Relaxed structures: Fm-3m CaO(100) on Pmc21 ScAlN2(110) [wurtzite (10-10)]

6 cells of CaO(100) on 2 of ScAlN2(110), with [011] along [1-10]; the film is strained by +0.1% and −2.9% in the plane and +0.9% along its normal. The learned potential PET-MAD placed the film on the substrate, for up to three pairs of terminations. DFT then relaxed up to 6 Å on each side of the interface, with the rest of the substrate held and the rest of the film rigid, and the same atoms of each slab alone.

The interface (28 Al, 48 Ca, 56 N, 48 O and 28 Sc atoms), relaxed in r2SCAN+rVV10:
208
Lattice="0 6.7844 0 -9.8678 0 0 0 0 51.2" pbc="T T F"
Sc -7.352 4.677 6.836
Sc -2.418 4.677 6.836
N -5.464 1.122 6.953
N -0.53 1.122 6.953
N -5.371 4.73 6.995
N -0.437 4.73 6.995
Al -7.2 1.223 7.317
Al -2.266 1.223 7.317
Sc -4.944 2.88 7.826
Sc -0.011 2.88 7.826
Al -9.832 6.357 7.802
N -7.933 6.409 7.769
Al -4.899 6.357 7.802
N -2.999 6.409 7.769
N -7.704 2.896 7.93
N -2.77 2.896 7.93
Al -7.301 2.873 9.848
Al -2.368 2.873 9.848
Sc -7.413 6.293 9.796
Sc -2.479 6.293 9.796
N -5.261 6.376 9.764
N -0.327 6.376 9.764
N -5.431 2.754 9.854
N -0.498 2.754 9.854
Al -9.79 1.21 10.728
Al -4.856 1.21 10.728
N -7.898 1.298 10.658
N -2.964 1.298 10.658
N -7.71 4.477 10.815
Sc -4.944 4.517 10.771
N -2.776 4.477 10.815
Sc -0.01 4.517 10.771
N -5.242 1.225 12.632
N -0.308 1.225 12.632
Sc -7.404 1.184 12.656
Sc -2.47 1.184 12.656
Al -7.309 4.495 12.701
Al -2.375 4.495 12.701
N -5.431 4.391 12.759
N -0.497 4.391 12.759
Al -9.776 2.847 13.627
Al -4.842 2.847 13.627
N -7.898 2.951 13.568
N -2.964 2.951 13.568
N -7.709 6.117 13.695
N -2.775 6.117 13.695
Sc -4.937 6.158 13.672
Sc -0.003 6.158 13.672
N -5.242 2.852 15.529
N -0.308 2.852 15.529
Sc -7.404 2.81 15.552
Sc -2.47 2.81 15.552
Al -7.309 6.121 15.598
Al -2.375 6.121 15.598
N -5.431 6.018 15.656
N -0.497 6.018 15.656
Al -9.776 4.473 16.523
Al -4.842 4.473 16.523
N -7.898 4.577 16.465
N -2.964 4.577 16.465
N -7.709 0.959 16.592
Sc -4.937 1 16.568
N -2.775 0.959 16.592
Sc -0.003 1 16.568
Sc -7.404 4.436 18.448
Sc -2.47 4.436 18.448
N -5.242 4.478 18.425
N -0.308 4.478 18.425
Al -7.309 0.963 18.494
Al -2.375 0.963 18.494
N -5.431 0.86 18.552
N -0.497 0.86 18.552
Al -9.776 6.1 19.419
Al -4.842 6.1 19.419
N -7.898 6.203 19.361
N -2.964 6.203 19.361
N -7.709 2.585 19.488
Sc -4.937 2.627 19.465
N -2.775 2.585 19.488
Sc -0.003 2.627 19.465
Al -2.39 2.613 21.34
Sc -2.487 6.044 21.334
N -0.292 6.098 21.326
N -0.495 2.523 21.439
Al -7.294 2.592 21.389
Sc -7.403 6.09 21.366
N -5.263 6.096 21.35
N -5.428 2.511 21.463
N -3.006 1.057 22.138
Al -9.753 0.962 22.278
Al -4.866 0.952 22.313
N -7.878 1.07 22.272
N -2.895 4.191 22.271
Sc -9.749 4.264 22.346
N -7.604 4.212 22.408
Sc -5.06 4.258 22.459
Sc -2.474 1.003 24.062
N -0.377 1.005 24.126
Al -2.354 4.237 24.057
Sc -7.464 0.988 24.314
N -5.163 0.99 24.323
N -0.51 4.173 24.27
Al -7.4 4.247 24.404
N -5.453 4.145 24.636
N -2.661 5.89 24.964
Al -0.09 2.581 25.12
N -2.768 2.748 25.069
N -7.998 5.914 25.101
Sc -0.212 5.981 25.149
Al -4.583 2.587 25.249
N -8.102 2.72 25.253
Sc -4.659 5.956 25.301
O -0.604 2.495 27.013
Ca -2.389 4.216 27.034
Ca -2.408 0.85 27.205
O -4.363 2.474 27.163
Ca -8.748 4.193 27.32
O -0.644 5.943 27.259
O -4.234 5.932 27.361
Ca -8.778 0.843 27.457
Ca -5.838 4.185 27.619
Ca -5.834 0.83 27.72
O -7.301 2.502 27.927
O -7.286 5.904 27.873
O -2.408 0.849 29.654
O -2.407 4.194 29.719
Ca -0.747 2.533 29.823
Ca -4.031 5.898 29.844
Ca -0.75 5.899 29.755
O -9.041 0.826 29.925
Ca -4.043 2.529 29.888
O -9.04 4.211 29.945
O -5.636 0.824 29.997
O -5.637 4.21 29.973
Ca -7.374 5.895 30.024
Ca -7.375 2.532 30.051
Ca -8.984 0.822 32.326
Ca -5.695 0.822 32.326
Ca -2.406 0.822 32.326
O -7.34 2.518 32.326
O -4.05 2.518 32.326
O -0.761 2.518 32.326
Ca -8.984 4.214 32.326
Ca -5.695 4.214 32.326
Ca -2.406 4.214 32.326
O -7.34 5.91 32.326
O -4.05 5.91 32.326
O -0.761 5.91 32.326
O -8.984 0.822 34.745
O -5.695 0.822 34.745
O -2.406 0.822 34.745
Ca -7.34 2.518 34.745
Ca -4.05 2.518 34.745
Ca -0.761 2.518 34.745
O -8.984 4.214 34.745
O -5.695 4.214 34.745
O -2.406 4.214 34.745
Ca -7.34 5.91 34.745
Ca -4.05 5.91 34.745
Ca -0.761 5.91 34.745
Ca -8.984 0.822 37.163
Ca -5.695 0.822 37.163
Ca -2.406 0.822 37.163
O -7.34 2.518 37.163
O -4.05 2.518 37.163
O -0.761 2.518 37.163
Ca -8.984 4.214 37.163
Ca -5.695 4.214 37.163
Ca -2.406 4.214 37.163
O -7.34 5.91 37.163
O -4.05 5.91 37.163
O -0.761 5.91 37.163
O -8.984 0.822 39.582
O -5.695 0.822 39.582
O -2.406 0.822 39.582
Ca -7.34 2.518 39.582
Ca -4.05 2.518 39.582
Ca -0.761 2.518 39.582
O -8.984 4.214 39.582
O -5.695 4.214 39.582
O -2.406 4.214 39.582
Ca -7.34 5.91 39.582
Ca -4.05 5.91 39.582
Ca -0.761 5.91 39.582
Ca -8.983 0.821 41.988
Ca -5.694 0.821 41.988
Ca -2.405 0.821 41.988
O -7.34 2.518 41.975
O -4.051 2.518 41.975
O -0.761 2.518 41.975
Ca -8.983 4.213 41.988
Ca -5.694 4.213 41.988
Ca -2.405 4.213 41.988
O -7.34 5.91 41.975
O -4.051 5.91 41.975
O -0.761 5.91 41.975
O -8.985 0.819 44.339
O -5.695 0.819 44.339
O -2.406 0.819 44.339
O -8.985 4.211 44.339
O -5.695 4.211 44.339
O -2.406 4.211 44.339
Ca -7.338 2.515 44.375
Ca -4.049 2.515 44.375
Ca -0.76 2.515 44.375
Ca -7.338 5.907 44.375
Ca -4.049 5.907 44.375
Ca -0.76 5.907 44.375

The strained slab of Fm-3m CaO(100) alone (48 Ca and 48 O atoms), relaxed in r2SCAN+rVV10:
96
Lattice="0 6.7844 0 -9.8678 0 0 0 0 30.24" pbc="T T F"
Ca -8.983 0.829 6.709
Ca -5.694 0.829 6.709
Ca -2.405 0.829 6.709
O -7.339 2.525 6.733
O -4.05 2.525 6.733
O -0.76 2.525 6.733
Ca -8.983 4.221 6.709
Ca -5.694 4.221 6.709
Ca -2.405 4.221 6.709
O -7.339 5.917 6.733
O -4.05 5.917 6.733
O -0.76 5.917 6.733
O -8.984 0.829 9.079
O -5.694 0.829 9.079
O -2.405 0.829 9.079
Ca -7.339 2.525 9.089
Ca -4.05 2.525 9.089
Ca -0.76 2.525 9.089
O -8.984 4.221 9.079
O -5.694 4.221 9.079
O -2.405 4.221 9.079
Ca -7.339 5.917 9.089
Ca -4.05 5.917 9.089
Ca -0.76 5.917 9.089
Ca -8.984 0.83 11.492
Ca -5.694 0.83 11.492
Ca -2.405 0.83 11.492
O -7.339 2.526 11.492
O -4.05 2.526 11.492
O -0.76 2.526 11.492
Ca -8.984 4.222 11.492
Ca -5.694 4.222 11.492
Ca -2.405 4.222 11.492
O -7.339 5.918 11.492
O -4.05 5.918 11.492
O -0.76 5.918 11.492
O -8.984 0.83 13.911
O -5.694 0.83 13.911
O -2.405 0.83 13.911
Ca -7.339 2.526 13.911
Ca -4.05 2.526 13.911
Ca -0.76 2.526 13.911
O -8.984 4.222 13.911
O -5.694 4.222 13.911
O -2.405 4.222 13.911
Ca -7.339 5.918 13.911
Ca -4.05 5.918 13.911
Ca -0.76 5.918 13.911
Ca -8.984 0.83 16.33
Ca -5.694 0.83 16.33
Ca -2.405 0.83 16.33
O -7.339 2.526 16.33
O -4.05 2.526 16.33
O -0.76 2.526 16.33
Ca -8.984 4.222 16.33
Ca -5.694 4.222 16.33
Ca -2.405 4.222 16.33
O -7.339 5.918 16.33
O -4.05 5.918 16.33
O -0.76 5.918 16.33
O -8.984 0.83 18.748
O -5.694 0.83 18.748
O -2.405 0.83 18.748
Ca -7.339 2.526 18.748
Ca -4.05 2.526 18.748
Ca -0.76 2.526 18.748
O -8.984 4.222 18.748
O -5.694 4.222 18.748
O -2.405 4.222 18.748
Ca -7.339 5.918 18.748
Ca -4.05 5.918 18.748
Ca -0.76 5.918 18.748
O -7.339 2.526 21.142
O -4.05 2.526 21.142
O -0.761 2.526 21.142
O -7.339 5.918 21.142
O -4.05 5.918 21.142
O -0.761 5.918 21.142
Ca -8.983 0.829 21.154
Ca -5.693 0.829 21.154
Ca -2.404 0.829 21.154
Ca -8.983 4.221 21.154
Ca -5.693 4.221 21.154
Ca -2.404 4.221 21.154
O -8.984 0.827 23.505
O -5.695 0.827 23.505
O -2.405 0.827 23.505
Ca -7.338 2.523 23.541
Ca -4.048 2.523 23.541
Ca -0.759 2.523 23.541
O -8.984 4.219 23.505
O -5.695 4.219 23.505
O -2.405 4.219 23.505
Ca -7.338 5.915 23.541
Ca -4.048 5.915 23.541
Ca -0.759 5.915 23.541
